Relaxed structures: Pnnm OsP2(001) on Cmcm Ta3N5(001)

2 cells of OsP2(001) on 3 of Ta3N5(001), with [1-10] along [310]; the film is strained by +0.6% and −1.4% in the plane and −0.1% along its normal. The learned potential PET-MAD placed the film on the substrate, for up to three pairs of terminations. DFT then relaxed up to 6 Å on each side of the interface, with the rest of the substrate held and the rest of the film rigid, and the same atoms of each slab alone.

The interface (75 N, 32 Os, 64 P and 45 Ta atoms), relaxed in r2SCAN+rVV10:
216
Lattice="5.811 5.1202 0 -5.811 5.1202 0 0 0 61.44" pbc="T T F"
N -1.94 2.02 6.927
N 1.934 2.02 6.927
N -0.003 7.14 6.927
Ta -0.003 1.461 7.193
Ta -1.94 6.581 7.193
Ta 1.934 6.581 7.193
N -1.939 4.817 7.65
N 1.935 4.817 7.65
N -0.002 9.937 7.65
Ta -1.938 3.241 8.753
Ta 1.936 3.241 8.753
Ta -0.001 8.361 8.753
N -0.001 2.507 8.863
N -1.938 7.627 8.863
N 1.936 7.627 8.863
N -1.935 4.658 10.261
N 1.939 4.658 10.261
N 0.002 9.778 10.261
N -1.938 1.987 10.664
N 1.937 1.987 10.664
N -0.001 7.107 10.664
Ta 0.002 1.381 10.862
Ta -1.935 6.501 10.862
Ta 1.939 6.501 10.862
Ta -1.937 3.752 12.075
Ta 1.937 3.752 12.075
Ta 0 8.872 12.075
N 0 3.158 12.214
N -1.937 8.278 12.214
N 1.937 8.278 12.214
N 0 0.482 12.682
N -1.937 5.602 12.682
N 1.937 5.602 12.682
Ta 0 2.016 14.026
N -1.937 2.694 14.026
N 1.937 2.694 14.026
Ta -1.937 7.136 14.026
Ta 1.937 7.136 14.026
N 0 7.814 14.026
N 0 0.482 15.37
N -1.937 5.602 15.37
N 1.937 5.602 15.37
N 0 3.158 15.837
N -1.937 8.278 15.837
N 1.937 8.278 15.837
Ta -1.937 3.752 15.977
Ta 1.937 3.752 15.977
Ta 0 8.872 15.977
Ta 0 1.369 17.21
Ta -1.937 6.489 17.21
Ta 1.937 6.489 17.21
N -1.937 1.963 17.351
N 1.937 1.963 17.351
N 0 7.083 17.351
N -1.937 4.639 17.818
N 1.937 4.639 17.818
N 0 9.759 17.818
N 0 2.426 19.162
Ta -1.937 3.104 19.162
Ta 1.937 3.104 19.162
N -1.937 7.547 19.162
N 1.937 7.547 19.162
Ta 0 8.224 19.162
N -1.937 4.639 20.506
N 1.937 4.639 20.506
N 0 9.759 20.506
N -1.937 1.963 20.973
N 1.937 1.963 20.973
N 0 7.083 20.973
Ta 0 1.369 21.113
Ta -1.937 6.489 21.113
Ta 1.937 6.489 21.113
Ta -1.937 3.752 22.347
Ta 1.937 3.752 22.347
Ta 0 8.872 22.347
N 0 3.158 22.487
N -1.937 8.278 22.487
N 1.937 8.278 22.487
N 0 0.482 22.954
N -1.937 5.602 22.954
N 1.937 5.602 22.954
Ta 0 2.016 24.298
N -1.937 2.694 24.298
N 1.937 2.694 24.298
Ta -1.937 7.136 24.298
Ta 1.937 7.136 24.298
N 0 7.814 24.298
N 0 0.482 25.642
N -1.937 5.602 25.642
N 1.937 5.602 25.642
N 0 3.158 26.109
N -1.937 8.278 26.109
N 1.937 8.278 26.109
Ta -1.937 3.752 26.249
Ta 1.937 3.752 26.249
Ta 0 8.872 26.249
Ta -1.929 6.491 27.448
Ta -0.006 1.396 27.473
Ta 1.924 6.502 27.457
N -1.949 1.967 27.634
N 1.951 1.965 27.631
N 0.01 7.123 27.622
N -1.946 4.646 28.098
N 1.83 4.656 28.062
N -0.016 9.795 28.142
N 0 2.558 29.409
Ta 2.038 3.21 29.446
N -1.89 7.483 29.379
Ta -2.01 3.152 29.494
N 1.919 7.424 29.488
Ta 0.077 8.277 29.487
N 2.687 4.625 30.623
N -2.179 4.561 30.871
N 0.374 9.722 30.926
Ta 0.035 1.44 31.069
Ta -1.994 6.441 31.068
N -0.03 7.071 31.237
N -1.958 1.919 31.286
N 1.982 2.092 31.263
Ta 1.986 6.265 31.306
P -4.893 4.376 32.569
Os 3.017 3.5 32.708
Os -2.626 3.561 32.711
P 0.922 4.564 32.841
P -0.504 7.778 32.797
P -0.407 2.908 32.934
P 3.869 5.244 34.09
Os 0.236 0.982 34.181
P -1.97 5.318 34.182
P -3.426 6.992 34.221
P 2.417 6.989 34.18
Os 0.231 6.189 34.349
P -0.508 2.729 35.667
Os -2.676 3.587 35.663
Os 3.129 3.596 35.667
P -4.848 4.425 35.667
P 0.959 4.42 35.691
P -0.511 7.909 35.722
Os 0.224 1.03 37.131
P -1.949 5.3 37.145
P 3.857 5.312 37.134
P -3.413 6.991 37.141
Os 0.222 6.15 37.163
P 2.396 6.995 37.151
P -0.501 2.745 38.613
Os -2.683 3.59 38.614
Os 3.128 3.59 38.614
P -4.861 4.434 38.613
P 0.95 4.434 38.613
P -0.501 7.865 38.613
Os 0.225 1.027 40.077
P -1.96 5.313 40.075
P 3.851 5.313 40.075
Os 0.225 6.148 40.077
P -3.404 6.984 40.075
P 2.407 6.984 40.075
P -0.501 2.745 41.541
Os -2.683 3.59 41.541
Os 3.128 3.59 41.541
P -4.861 4.434 41.54
P 0.95 4.434 41.54
P -0.501 7.865 41.541
Os 0.225 1.027 43.004
P -1.96 5.313 43.003
P 3.851 5.313 43.003
Os 0.225 6.148 43.004
P -3.404 6.984 43.002
P 2.407 6.984 43.002
P -0.501 2.745 44.468
Os -2.683 3.59 44.469
Os 3.128 3.59 44.469
P -4.861 4.434 44.468
P 0.95 4.434 44.468
P -0.501 7.865 44.468
Os 0.225 1.027 45.932
P -1.96 5.313 45.93
P 3.851 5.313 45.93
Os 0.225 6.148 45.932
P -3.404 6.984 45.93
P 2.407 6.984 45.93
P -0.501 2.745 47.396
Os -2.683 3.59 47.396
Os 3.128 3.59 47.396
P -4.861 4.434 47.395
P 0.95 4.434 47.395
P -0.501 7.865 47.396
Os 0.225 1.027 48.859
P -1.96 5.313 48.858
P 3.851 5.313 48.858
Os 0.225 6.148 48.859
P -3.404 6.984 48.857
P 2.407 6.984 48.857
P -0.495 2.747 50.305
Os -2.684 3.589 50.322
Os 3.127 3.589 50.322
P -4.87 4.429 50.307
P 0.941 4.429 50.307
P -0.495 7.867 50.305
Os 0.221 1.028 51.734
Os 0.221 6.148 51.734
P -1.952 5.318 51.751
P 3.859 5.318 51.751
P -3.417 6.978 51.752
P 2.394 6.978 51.752
Os -2.687 3.586 53.196
Os 3.124 3.586 53.196
P -0.499 2.736 53.264
P -4.868 4.441 53.267
P 0.943 4.441 53.267
P -0.499 7.856 53.264
Os 0.224 1.029 54.561
P -1.914 5.35 54.581
P 3.898 5.35 54.581
Os 0.224 6.149 54.561
P -3.449 6.938 54.578
P 2.363 6.938 54.578

The strained slab of Pnnm OsP2(001) alone (32 Os and 64 P atoms), relaxed in r2SCAN+rVV10:
96
Lattice="5.811 5.1202 0 -5.811 5.1202 0 0 0 35.84" pbc="T T F"
P -0.572 2.848 6.962
Os -2.71 3.646 7.026
Os 3.101 3.646 7.026
P -4.847 4.444 6.963
P 0.964 4.444 6.963
P -0.572 7.969 6.962
Os 0.196 1.086 8.377
P -1.976 5.338 8.359
P 3.835 5.337 8.359
Os 0.196 6.206 8.377
P -3.444 7.075 8.359
P 2.367 7.075 8.359
P -0.534 2.806 9.862
Os -2.709 3.646 9.881
Os 3.102 3.646 9.881
P -4.885 4.487 9.862
P 0.926 4.487 9.862
P -0.534 7.926 9.862
Os 0.197 1.087 11.322
P -1.975 5.367 11.331
P 3.836 5.366 11.331
Os 0.196 6.207 11.322
P -3.443 7.047 11.331
P 2.369 7.047 11.331
P -0.528 2.803 12.8
Os -2.71 3.647 12.801
Os 3.101 3.647 12.801
P -4.888 4.491 12.8
P 0.923 4.491 12.8
P -0.528 7.923 12.8
Os 0.198 1.085 14.263
P -1.987 5.371 14.262
P 3.824 5.371 14.262
Os 0.198 6.205 14.263
P -3.431 7.041 14.261
P 2.38 7.042 14.261
P -0.528 2.803 15.727
Os -2.71 3.647 15.728
Os 3.101 3.647 15.728
P -4.888 4.491 15.727
P 0.923 4.491 15.727
P -0.528 7.923 15.727
Os 0.198 1.085 17.191
P -1.987 5.371 17.189
P 3.824 5.371 17.189
Os 0.198 6.205 17.191
P -3.431 7.041 17.189
P 2.38 7.042 17.189
P -0.528 2.803 18.655
Os -2.71 3.647 18.655
Os 3.101 3.647 18.655
P -4.888 4.491 18.654
P 0.923 4.491 18.654
P -0.528 7.923 18.655
Os 0.198 1.085 20.118
P -1.987 5.371 20.117
P 3.824 5.371 20.117
Os 0.198 6.205 20.118
P -3.431 7.041 20.116
P 2.38 7.042 20.116
P -0.528 2.803 21.582
Os -2.71 3.647 21.583
Os 3.101 3.647 21.583
P -4.888 4.491 21.582
P 0.923 4.491 21.582
P -0.528 7.923 21.582
Os 0.198 1.085 23.046
P -1.987 5.371 23.044
P 3.824 5.371 23.044
Os 0.198 6.205 23.046
P -3.431 7.041 23.044
P 2.38 7.042 23.044
P -0.522 2.805 24.492
Os -2.711 3.646 24.509
Os 3.1 3.647 24.509
P -4.897 4.487 24.493
P 0.914 4.487 24.493
P -0.522 7.925 24.492
Os 0.193 1.085 25.921
P -1.979 5.376 25.938
P 3.832 5.376 25.938
Os 0.193 6.206 25.921
P -3.444 7.035 25.938
P 2.367 7.035 25.938
Os -2.714 3.643 27.383
Os 3.097 3.643 27.383
P -0.525 2.793 27.451
P -4.895 4.499 27.454
P 0.916 4.499 27.454
P -0.526 7.914 27.451
Os 0.197 1.087 28.747
Os 0.197 6.207 28.747
P -1.941 5.408 28.768
P 3.87 5.408 28.768
P -3.476 6.996 28.765
P 2.336 6.996 28.765
